Relaxed crystal structures

Bi9Zn2Br9 (P321), relaxed in r2SCAN:
{"group": "P321", "cell": {"a": 9.722, "c": 9.889}, "sites": [["Bi", "3e", 0.2954, 0, 0], ["Bi", "6g", 0.8137, 0.0003, 0.1914], ["Zn", "2d", "2/3", "1/3", 0.2184], ["Br", "2d", "2/3", "1/3", 0.9689], ["Br", "6g", 0.5019, 0.0617, 0.2869], ["Br", "1b", 0, 0, 0.5]]}

Ag3Bi5Br12 (R3), relaxed in r2SCAN:
{"group": "R3", "cell": {"a": 15.578, "c": 10.293}, "sites": [["Bi", "3a", 0, 0, 0.995], ["Bi", "3a", 0, 0, 0.5268], ["Bi", "9b", 0.9427, 0.82, 0.1634], ["Ag", "9b", 0.053, 0.1951, 0.8238], ["Br", "9b", 0.0545, 0.1734, 0.3503], ["Br", "9b", 0.9404, 0.8318, 0.6807], ["Br", "9b", 0.2069, 0.2769, 0.0016], ["Br", "9b", 0.7767, 0.7013, 0.0141]]}

Ag3Bi5I12 (R3), relaxed in r2SCAN:
{"group": "R3", "cell": {"a": 16.297, "c": 10.907}, "sites": [["Bi", "3a", 0, 0, 0.002], ["Bi", "3a", 0, 0, 0.5282], ["Bi", "9b", 0.9421, 0.8259, 0.1622], ["Ag", "9b", 0.0653, 0.197, 0.8191], ["I", "9b", 0.0585, 0.1794, 0.3567], ["I", "9b", 0.9358, 0.8266, 0.6891], ["I", "9b", 0.2111, 0.2821, 0.0058], ["I", "9b", 0.7718, 0.7002, 0.0139]]}

Bi5Cu3I12 (R3), no spin, relaxed in r2SCAN:
{"group": "R3", "cell": {"a": 15.697, "c": 11.044}, "sites": [["Bi", "3a", 0, 0, 0], ["Bi", "3a", 0, 0, 0.5575], ["Bi", "9b", 0.938, 0.8192, 0.1583], ["Cu", "9b", 0.9266, 0.2252, 0.7586], ["I", "9b", 0.0689, 0.1873, 0.3618], ["I", "9b", 0.9539, 0.8212, 0.6991], ["I", "9b", 0.2317, 0.2962, 0.028], ["I", "9b", 0.7555, 0.6945, -0.0051]]}

Ag3Bi5I12 (R3), no spin, relaxed in r2SCAN:
{"group": "R3", "cell": {"a": 16.049, "c": 11.3}, "sites": [["Bi", "3a", 0, 0, 0.003], ["Bi", "3a", 0, 0, 0.5424], ["Bi", "9b", 0.9474, 0.8234, 0.1564], ["Ag", "9b", 0.9293, 0.2133, 0.753], ["I", "9b", 0.0622, 0.1825, 0.3502], ["I", "9b", 0.9755, 0.8331, 0.681], ["I", "9b", 0.2333, 0.2959, 0.0207], ["I", "9b", 0.7657, 0.7096, 0.0036]]}

Ag3Bi5I12 (R3), no spin, relaxed in r2SCAN:
{"group": "R3", "cell": {"a": 15.996, "c": 11.052}, "sites": [["Bi", "3a", 0, 0, 0.002], ["Bi", "3a", 0, 0, 0.5485], ["Bi", "9b", 0.9377, 0.825, 0.1665], ["Ag", "9b", 0.2311, 0.296, 0.5514], ["I", "9b", 0.0601, 0.1838, 0.3614], ["I", "9b", 0.9462, 0.825, 0.6944], ["I", "9b", 0.2393, 0.3067, 0.0492], ["I", "9b", 0.7789, 0.6993, 0.0021]]}

Li3Bi5I12 (R3), relaxed in r2SCAN:
{"group": "R3", "cell": {"a": 16.318, "c": 10.916}, "sites": [["Bi", "3a", 0, 0, 0.002], ["Bi", "3a", 0, 0, 0.523], ["Bi", "9b", 0.9459, 0.8261, 0.1574], ["Li", "9b", 0.0767, 0.203, 0.7959], ["I", "9b", 0.055, 0.1786, 0.35], ["I", "9b", 0.9377, 0.8284, 0.6846], ["I", "9b", 0.2093, 0.2831, -0.0021], ["I", "9b", 0.7747, 0.7007, 0.0091]]}

BiSbS3 (Pnma), relaxed in r2SCAN:
{"group": "Pnma", "cell": {"a": 11.825, "b": 3.911, "c": 11.31}, "sites": [["Sb", "4c", 0.5398, 0.25, 0.1782], ["Bi", "4c", 0.6506, 0.75, 0.4741], ["S", "4c", 0.6244, 0.75, 0.061], ["S", "4c", 0.7088, 0.25, 0.3102], ["S", "4c", 0.4539, 0.75, 0.3733]]}

Bi2Se3 (Pnma), relaxed in r2SCAN:
{"group": "Pnma", "cell": {"a": 12.376, "b": 4.136, "c": 11.627}, "sites": [["Bi", "4c", 0.5227, 0.25, 0.1699], ["Bi", "4c", 0.6488, 0.75, 0.4618], ["Se", "4c", 0.6254, 0.75, 0.0505], ["Se", "4c", 0.7117, 0.25, 0.3057], ["Se", "4c", 0.4489, 0.75, 0.3666]]}
